Relaxed structures: Fm-3m Ag(100) on Fm-3m LaTe(100)

5 cells of Ag(100) on 2 of LaTe(100), with [031] along [001]; the film is strained by +0.2% and +0.2% in the plane and −0.3% along its normal. The learned potential PET-MAD placed the film on the substrate, for up to three pairs of terminations. DFT then relaxed up to 6 Å on each side of the interface, with the rest of the substrate held and the rest of the film rigid, and the same atoms of each slab alone.

The strained slab of Fm-3m Ag(100) alone (Ag30), relaxed in r2SCAN+rVV10:
30
Lattice="4.5725 4.5725 0 -4.5725 4.5725 0 0 0 24" pbc="T T F"
Ag 0.007 0.121 6.941
Ag 0.921 2.865 6.941
Ag -1.822 3.779 6.941
Ag 1.836 5.608 6.941
Ag -0.908 6.522 6.941
Ag -0.907 1.949 8.944
Ag 2.751 3.778 8.944
Ag 0.007 4.692 8.944
Ag -2.736 5.607 8.944
Ag 0.922 7.436 8.944
Ag 0.008 0.119 10.985
Ag 0.923 2.863 10.985
Ag -1.821 3.777 10.985
Ag 1.837 5.606 10.985
Ag -0.906 6.521 10.985
Ag -0.905 1.948 13.015
Ag 2.753 3.777 13.015
Ag 0.01 4.691 13.015
Ag -2.734 5.606 13.015
Ag 0.924 7.435 13.015
Ag 0.007 0.117 15.057
Ag 0.921 2.861 15.057
Ag -1.822 3.775 15.057
Ag 1.836 5.604 15.057
Ag -0.908 6.519 15.057
Ag -0.908 1.948 17.059
Ag 2.75 3.777 17.059
Ag 0.006 4.691 17.059
Ag -2.737 5.606 17.059
Ag 0.921 7.435 17.059
